Relaxed structures: amorphous Si61Al28B11 oxynitride with 45% N

A learned potential made each cell by melting and quenching, and DFT then relaxed it at 0 K.

A cell of the glass, with its volume free (Al11B4N27O32Si25), relaxed in r2SCAN+rVV10:
99
Lattice="10.6799 0 0 0 10.6799 0 0 0 10.6799" pbc="T T T"
N 4.223 4.442 0.102
O 4.042 1.459 0.218
O 1.542 7.574 0.209
N 8.583 2.512 0.433
N 0.03 4.22 0.643
Si 3.627 10.674 0.566
Si 0.587 0.243 0.659
Si 9.509 5.495 0.666
B 7.554 3.32 1.018
O 2.117 0.077 1.096
Al 8.351 8.205 1.123
N 10.508 9.475 1.158
N 7.944 4.788 1.325
Si 0.46 7.904 1.346
N 6.296 2.792 1.441
N 9.731 6.956 1.422
Si 3.542 4.549 1.593
Al 9.919 2.905 1.668
O 4.466 9.875 1.673
N 10.556 1.175 1.946
B 7.31 5.861 1.883
O 2.618 5.648 2.225
N 6.947 7.097 2.211
N 8.304 9.686 2.442
Si 9.888 10.278 2.549
O 3.979 3.407 2.589
Si 5.458 2.672 2.901
N 1.158 7.862 2.884
O 4.915 1.19 3.344
B 7.355 10.242 3.346
Si 4.633 10.262 3.273
Si 1.67 6.363 3.388
N 9.647 3.077 3.557
Al 0.361 1.583 3.69
Si 6.46 7.828 3.718
N 6.143 9.515 3.665
O 0.613 5.282 3.914
O 7.673 0.736 4.072
N 6.407 3.415 4.123
O 3.286 9.83 4.059
N 0.169 10.447 4.061
O 5.046 7.242 4.217
Al 1.742 9.021 4.166
Al 8.043 2.544 4.362
O 1.342 2.77 4.434
Si 0.131 3.889 4.607
O 2.583 6.936 4.615
O 4.213 4.856 4.785
O 7.63 7.536 4.841
Si 4.015 6.418 5.142
Si 5.604 4.207 5.411
Si 10.49 10.123 5.748
O 0.888 8.84 5.83
Al 7.882 0.453 5.949
O 8.96 9.757 5.947
N 8.571 2.12 6.044
N 6.343 5.596 6.19
N 10.419 4.155 6.286
Si 7.395 6.971 6.349
N 5.187 3.175 6.713
O 0.298 0.57 6.768
O 2.383 3.709 6.809
O 1.301 6.286 6.835
O 3.95 6.647 6.751
N 6.534 0.154 7.052
Si 9.131 3.271 7.105
Si 1.19 4.734 7.147
Al 3.537 2.496 7.156
O 8.637 6.76 7.339
Al 0.898 7.858 7.338
O 4.256 9.549 7.335
N 6.273 7.825 7.399
Si 5.376 6.34 7.478
Si 5.839 9.438 7.719
O 7.771 3.934 7.776
N 2.678 1.076 8.022
Si 6.179 3.643 8.053
Al 0.805 1.36 8.228
O 2.113 8.773 8.282
Si 3.102 10.139 8.263
O 10.369 8.037 8.544
N 10.032 2.852 8.597
Si 6.666 0.797 8.657
N 5.438 5.137 8.708
O 1.22 4.659 8.797
Si 9.082 7.141 8.916
O 8.253 0.785 9.01
N 5.999 2.319 9.113
O 5.972 10.096 9.282
Si 10.549 4.296 9.58
N 9.436 5.599 9.626
O 3.951 6.719 9.679
Si 9.286 1.733 9.787
B 4.492 5.455 9.756
Al 2.762 7.95 9.796
N 0.135 0.902 9.895
O 3.473 9.686 9.906
O 8.158 7.913 10.042
Al 5.163 2.718 10.675

A cell of the glass, with its volume free (Al11B5N26O33Si24), relaxed in r2SCAN+rVV10:
99
Lattice="10.7027 0 0 0 10.7027 0 0 0 10.7027" pbc="T T T"
O 7.505 3.878 0.284
O 7.165 6.464 0.42
Si 1.718 2.49 0.682
Si 10.677 8.465 0.683
N 3.979 8.704 0.833
Si 7.915 7.802 0.866
Al 7.142 2.326 0.956
O 0.41 5.37 0.991
O 1.473 8.04 1.008
Si 8.352 10.138 0.995
N 9.527 7.246 1.13
N 8.54 1.107 1.156
O 3.108 5.992 1.244
O 4.589 0.326 1.346
O 0.77 1.405 1.387
N 10.039 9.838 1.371
Si 2.939 7.558 1.486
B 10.013 6.009 1.594
B 4.496 9.722 1.78
Si 10.103 0.748 1.905
O 2.287 3.318 1.992
N 7.354 9.017 1.952
Al 2.026 5.074 2.256
O 6.594 2.564 2.592
O 9.433 5.304 2.637
N 4.847 9.392 3.15
O 2.78 7.697 3.154
N 0.884 6.14 3.321
Si 6.515 9.304 3.51
N 10.136 0.788 3.61
B 10.403 5.38 3.599
Al 3.049 2.776 3.739
Si 6.081 1.649 3.785
O 4.471 1.75 3.846
B 1.559 7.254 3.79
O 2.146 10.39 3.763
O 2.897 4.606 3.861
N 7.1 0.221 4.004
Al 3.321 9.156 4.227
Si 1.023 0.695 4.35
O 1.658 2.147 4.512
Si 8.805 0.206 4.615
O 10.258 4.592 4.696
O 4.84 6 4.716
O 1.348 8.065 4.827
N 6.753 8.081 4.787
N 9.187 9.36 5.137
Si 3.57 5.152 5.247
O 6.39 2.63 5.305
Si 5.381 7.391 5.457
O 3.893 3.57 5.713
Al 0.055 8.723 5.69
N 3.998 8.383 5.781
O 0.675 10.67 5.82
N 8.819 1.313 5.942
O 9.729 6.889 5.947
Al 8.222 8.092 5.944
Al 7.961 2.879 6.144
Si 9.952 5.279 6.111
Si 5.252 3.162 6.449
O 8.534 4.509 6.564
N 2.783 5.928 6.618
O 5.96 4.519 6.893
N 5.454 6.872 7.162
Si 3.773 7.427 7.199
N 0.167 4.533 7.334
O 0.832 8.909 7.349
Si 8.491 0.799 7.518
Si 0.742 10.635 7.46
O 5.256 2.14 7.676
Si 1.799 4.974 7.681
B 6.032 5.656 7.68
N 8.262 8.265 7.793
N 7.047 0.131 8.107
N 8.064 2.444 8.131
O 2.654 3.673 8.135
O 9.781 10.568 8.138
N 1.583 1.076 8.151
Al 9.271 3.899 8.186
Si 6.484 1.643 8.697
N 3.177 8.028 8.686
Al 6.896 9.106 8.706
O 6.71 5.446 8.845
Al 1.388 7.839 8.754
Si 9.307 8.927 8.918
Si 2.053 2.387 9.005
O 1.362 6.007 8.973
O 9.196 5.089 9.538
O 5.654 8.315 9.511
O 4.19 10.47 9.501
N 0.007 8.467 9.682
Si 4.195 8.864 9.801
Al 0.303 4.947 10.025
N 0.887 3.23 10.051
Si 7.581 5.212 10.18
N 5.961 1.718 10.29
N 8.146 9.128 10.267
N 3.028 1.973 10.415
Si 4.422 0.999 10.559

A cell of the glass, with its volume free (Al12B4N28O34Si26), relaxed in r2SCAN+rVV10:
104
Lattice="10.6584 0 0 0 10.6584 0 0 0 10.6584" pbc="T T T"
O 8.353 5.243 0.139
N 5.805 9.438 0.116
N 2.398 6.495 0.283
O 0.326 8.353 0.363
O 0.599 1.49 0.714
Al 5.216 4.704 0.657
O 3.017 9.14 0.807
O 3.624 4.124 0.929
O 0.885 4.186 0.926
Si 1.817 8.066 0.899
Si 7.277 9.512 0.88
O 5.9 2.132 1.22
Al 9.646 4.76 1.231
Si 2.314 4.998 1.232
O 7.947 8.222 1.392
O 7.721 0.246 1.509
O 6.221 5.631 1.686
Al 4.553 9.199 1.661
Si 0.538 2.675 1.776
N 9.574 3.165 2.081
Si 6.487 1.058 2.297
N 9.778 6.186 2.26
N 1.531 7.87 2.622
Al 8.293 7.138 2.694
N 4.436 7.482 2.733
N 5.359 10.517 2.841
N 2.365 5.369 2.926
O 1.643 2.725 2.96
Si 2.898 6.946 3.004
Si 5.615 6.157 3.104
Si 0.124 7.062 3.209
N 7.137 2.104 3.429
Si 8.793 2.471 3.397
O 9.743 1.155 3.623
O 9.521 8.065 3.811
N 5.011 4.793 3.895
N 6.949 6.908 3.905
Al 2.269 3.955 4.079
Al 5.893 3.178 4.239
O 3.12 10.442 4.312
Si 4.695 0.191 4.409
O 0.602 6.402 4.608
N 4.681 1.877 4.843
O 8.897 3.344 4.774
B 2.055 0.398 4.902
Si 9.946 0.406 5.035
N 0.835 10.285 4.991
O 0.779 3.966 5.241
B 6.775 7.137 5.308
Si 9.175 8.494 5.389
N 8.643 10.061 5.374
N 2.214 1.701 5.549
B 3.521 2.396 5.484
O 6.653 4.1 5.678
Al 5.054 5.104 5.734
O 5.314 9.868 5.676
N 3.367 3.888 5.809
Si 0.196 5.465 5.821
B 1.108 9.112 5.76
O 5.562 6.822 5.946
Si 8.221 3.999 6.076
O 10.219 1.568 6.168
Si 0.849 2.531 6.205
O 9.287 5.268 6.209
N 7.861 7.698 6.152
O 10.61 8.372 6.154
N 2.363 8.631 6.273
Al 7.053 10.005 6.363
O 7.367 0.975 6.898
N 1.086 6.038 7.135
Al 4.114 8.814 7.062
O 4.942 4.667 7.524
Si 1.871 7.56 7.514
Si 3.512 3.838 7.586
N 0.642 3.274 7.71
N 8.241 3.303 7.659
O 3.684 2.288 7.879
Si 7.677 7.653 7.939
N 6.683 9.072 8.028
Si 7.778 1.704 8.233
N 3.437 7.386 8.224
Si 1.05 4.839 8.348
N 7.388 6.01 8.371
O 4.338 10.177 8.356
Si 9.754 3.342 8.463
O 0.966 8.333 8.617
N 2.677 4.748 8.842
Al 6.002 5.048 8.826
O 1.521 0.639 8.87
Al 3.193 0.918 8.873
N 9.072 7.593 9.041
O 9.353 1.873 9.175
N 10.168 4.867 9.162
Si 5.844 10.071 9.151
N 6.588 1.064 9.33
Si 8.776 5.929 9.403
Si 3.378 6.265 9.478
Si 10.334 8.609 9.537
O 9.726 10.088 9.648
Al 0.126 0.808 9.852
O 5.857 3.633 9.95
O 4.919 5.92 9.97
O 4.099 1.369 10.282
Si 5.548 2.018 10.308

A cell of the glass, with its volume free (Al12B5N27O33Si24), relaxed in r2SCAN+rVV10:
101
Lattice="10.5052 0 0 0 10.5052 0 0 0 10.5052" pbc="T T T"
Si 6.552 1.547 0.007
O 0.989 9.794 0.336
O 0.328 1.975 0.378
N 8.133 1.383 0.505
Si 6.233 4.346 0.515
N 4.927 5.45 0.459
N 7.925 7.69 0.489
N 10.481 7.559 0.718
O 5.433 0.695 0.808
B 9.149 7.025 0.839
O 3.446 9.539 0.83
Al 1.91 1.975 1.012
N 2.681 6.42 1.027
O 5.523 8.002 1.042
N 3.13 3.372 1.189
O 9.083 5.777 1.487
Si 3.607 5.013 1.634
Si 7.016 8.39 1.744
N 6.858 3.724 1.849
Si 1.207 7.032 1.808
Al 3.817 8.18 1.842
Si 0.957 9.88 1.961
Al 8.451 0.572 2.174
O 7.182 9.878 2.258
O 9.942 10.163 2.294
O 1.812 0.809 2.495
N 1.8 8.493 2.522
B 9.755 5.457 2.644
N 0.48 6.064 3.047
O 7.19 7.424 3.05
Si 7.795 3.467 3.134
O 3.913 5.183 3.173
N 8.498 1.945 3.437
O 9.12 4.54 3.487
N 4.255 8.148 3.67
Si 1.857 0.881 4.287
Al 2.429 8.446 4.286
Al 4.158 6.394 4.384
O 8.813 9.088 4.421
Si 7.768 7.854 4.482
O 7.118 3.989 4.564
O 5.151 0.585 4.838
N 0.214 0.692 4.761
O 2.86 2.061 4.755
Al 0.729 6.519 4.84
O 2.634 10.077 4.802
Si 9.269 1.691 4.918
O 0.637 8.337 4.892
Al 4.989 9.363 4.868
O 8.255 6.564 5.238
Si 10.136 9.578 5.213
N 2.566 6.86 5.286
Al 8.65 4.802 5.442
O 6.553 8.52 5.351
O 5.272 5.75 5.522
Si 4.272 1.688 5.61
O 9.607 3.062 5.805
Si 6.018 4.353 5.763
O 5.019 3.097 5.859
O 8.373 0.831 5.982
O 10.272 5.539 5.977
O 4.624 8.818 6.644
O 2.627 4.894 6.781
N 7.259 4.602 6.892
N 9.987 9.585 6.899
Si 2.556 6.513 6.967
O 3.967 1.086 7.114
Al 6.366 8.393 7.106
Si 8.716 0.173 7.473
Al 10.385 2.682 7.464
N 1.672 2.168 7.562
N 0.994 7.121 7.578
Si 10.445 5.755 7.659
Si 2.112 3.809 7.904
Si 0.657 8.815 7.873
N 7.275 9.764 7.873
N 2.234 9.689 8.028
Si 2.65 0.926 8.081
Si 7.358 5.656 8.144
Si 3.758 8.81 8.069
N 0.522 4.285 8.172
O 6.44 7.046 8.317
N 3.535 7.112 8.307
N 9.361 1.468 8.447
N 9.011 5.84 8.582
B 6.206 10.365 8.57
O 6.346 1.169 8.95
N 4.925 9.685 9.035
N 3.291 4.153 9.083
O 10.217 8.827 9.192
B 8.662 4.83 9.62
Al 3.483 5.916 9.734
N 3.208 1.345 9.848
N 7.204 5.115 9.833
O 9.196 3.69 10.033
Si 9.41 2.048 10.08
Si 3.815 2.992 10.155
O 5.541 2.976 10.264
Al 6.396 6.901 10.311
Si 4.266 0.004 10.416
B 0.207 8.745 10.431

A cell of the glass, with its volume free (Al11B4N27O32Si25), relaxed in r2SCAN+rVV10:
99
Lattice="10.4012 0 0 0 10.4012 0 0 0 10.4012" pbc="T T T"
O 1.81 7.651 0.084
Si 0.33 8.332 0.247
Al 8.674 5.197 0.251
N 8.383 0.838 0.418
Si 10.094 0.839 0.464
Si 7.215 2.139 0.493
O 2.69 4.319 0.519
N 7.695 3.753 0.606
N 6.474 9.122 1.045
O 3.619 1.93 1.182
O 9.154 5.835 1.782
N 10.32 8.433 1.924
O 6.359 2.355 2.015
N 0.287 0.717 2.14
Si 2.449 4.332 2.07
B 3.654 1.126 2.214
Si 7.072 3.966 2.2
O 1.163 3.437 2.447
O 4.504 0.085 2.461
Si 5.894 9.623 2.461
N 6.014 5.282 2.669
Si 9.598 7.056 2.686
N 2.776 5.845 2.844
Si 1.008 1.962 3.092
O 3.741 3.698 3.146
Si 0.287 9.636 3.114
Si 4.422 5.234 3.342
O 8.191 7.641 3.309
O 7.069 0.129 3.384
N 2.68 1.319 3.449
N 8.154 3.441 3.365
O 5.817 8.409 3.578
Al 6.986 1.897 3.748
Al 6.577 6.797 3.664
O 0.265 6.563 3.833
O 1.799 9.469 3.751
B 2.78 10.343 4.126
Si 1.783 6.115 4.22
Al 7.822 9.16 4.32
O 0.09 2.25 4.424
Al 3.775 2.444 4.555
N 9.7 9.512 4.573
Si 9.139 3.224 4.686
N 5.538 2.438 4.751
N 4.669 6.003 4.805
O 3.754 10.124 5.015
O 1.749 4.721 5.141
N 2.493 7.216 5.344
O 7.227 6.786 5.353
B 3.901 7.086 5.37
N 7.988 2.248 5.559
N 9.601 4.496 5.742
O 6.893 9.404 5.857
B 10.173 9.529 5.944
Si 6.443 3.025 6.019
O 2.984 2.418 6.084
Al 5.025 9.557 6.082
O 6.781 4.614 6.17
Al 8.273 5.631 6.22
O 4.738 7.82 6.2
Al 5.779 6.184 6.3
Si 0.75 4.591 6.438
N 0.712 8.803 6.822
Si 1.758 7.467 6.866
N 9.551 0.029 7.022
Al 8.67 1.647 7.085
N 0.888 6.075 7.342
Al 7.796 9.621 7.346
Si 2.383 2.302 7.537
O 5.786 2.775 7.497
O 7.24 0.824 7.641
N 1.049 3.315 7.631
N 4.752 0.096 7.653
N 8.568 6.597 7.727
O 1.874 0.552 7.836
O 5.511 6.049 7.981
O 2.812 7.813 8.062
Si 0.479 9.987 8.09
Si 5.807 1.332 8.236
O 8.974 2.659 8.388
Si 10.059 6.178 8.544
Si 3.455 0.356 8.702
N 3.41 2.072 8.885
Si 10.331 3.249 9
N 7.453 8.987 8.972
Si 8.021 7.432 9.129
N 10.042 4.803 9.505
Si 5.469 5.859 9.558
Si 3.17 7.959 9.649
N 9.644 7.336 9.801
O 3.35 9.6 9.822
N 0.274 9.889 9.826
N 6.114 1.227 9.906
O 5.116 4.374 10.042
O 7.107 6.305 10.026
O 4.403 7.018 10.099
O 0.367 2.177 10.175
Al 3.854 3.153 10.308
Si 7.094 10.085 10.294

A cell of the glass, with its volume free (Al11B5N26O33Si24), relaxed in r2SCAN+rVV10:
99
Lattice="10.442 0 0 0 10.442 0 0 0 10.442" pbc="T T T"
Si 6.747 6.36 0.316
Al 9.447 7.233 0.533
O 3.036 5.068 0.586
O 5.588 5.294 0.614
N 3.256 2.004 0.667
B 10.348 0.621 0.813
Si 0.026 4.217 1.202
O 3.914 8.033 1.163
N 7.495 0.593 1.285
B 6.102 0.964 1.357
O 0.038 8.216 1.482
O 8.883 4.076 1.628
Si 4.275 4.979 1.622
N 7.846 6.594 1.73
O 0.695 5.504 1.981
N 9.804 0.485 2.069
O 0.628 2.956 2.066
B 8.418 0.954 2.305
Si 3.845 2.034 2.29
N 5.151 0.793 2.431
Si 4.609 7.751 2.606
Si 10.12 9.318 2.566
N 4.348 3.619 2.657
Si 8.248 5.086 2.744
O 5.994 8.688 2.754
N 4.559 6.129 2.896
O 1.192 9.666 3.215
N 2.528 1.597 3.277
Al 7.529 7.819 3.285
O 8.073 1.611 3.434
Si 1.328 2.807 3.52
O 8.938 8.816 3.514
N 7.037 4.251 3.62
Si 0.697 5.626 3.601
O 3.846 8.781 3.687
Si 5.29 10.124 3.836
Al 5.242 4.703 3.917
O 1.598 4.314 4.047
N 9.424 5.602 3.961
O 1.505 6.936 4.038
Al 2.168 8.456 4.117
Si 1.591 0.583 4.262
Si 7.59 2.804 4.445
N 6.741 6.959 4.727
O 4.247 0.577 4.794
N 0.65 1.835 4.816
N 6.464 9.736 5.095
O 6.347 2.14 5.317
O 1.765 9.74 5.386
N 8.806 3.297 5.473
Si 9.142 4.974 5.593
B 6.675 5.81 5.623
O 5.412 5.093 5.724
Si 6.257 8.198 5.749
Si 4.915 1.572 5.89
O 4.013 2.855 6.215
Al 10.428 2.884 6.162
N 0.266 4.877 6.302
O 4.769 7.872 6.326
N 7.786 5.603 6.503
O 0.67 7.593 6.599
O 2.821 6.306 6.734
Si 1.19 9.103 6.866
Si 1.175 6.071 7.054
Al 6.793 10.276 7.083
Al 4.675 4.093 7.247
O 7.037 8.454 7.218
N 5.124 0.556 7.261
Si 3.627 7.577 7.407
O 10.416 9.93 7.406
N 2.743 9.085 7.564
O 0.059 2.25 7.78
O 6.177 4.115 8.116
Si 7.53 5.006 8.114
Si 3.768 10.375 8.072
O 8.92 4.221 8.421
O 3.407 4.072 8.601
O 3.153 1.369 8.734
N 1.304 5.921 8.74
N 7.747 10.358 8.737
Al 7.506 8.178 8.926
Si 9.724 2.936 8.998
N 4.08 7.118 8.979
Al 9.655 9.996 8.965
N 7.443 6.295 9.234
Al 3.037 5.649 9.379
B 0.445 5.184 9.538
O 9.148 8.36 9.619
N 4.276 9.846 9.637
Al 2.433 2.873 9.669
O 8.509 2.247 9.817
N 0.27 0.576 10.022
Si 7.437 1.043 10.013
N 0.608 3.699 9.976
Si 4.217 1.052 10.142
Si 4.551 8.275 10.135
N 5.821 1.491 10.43
O 9.962 5.673 10.403
O 6.211 8.022 10.411
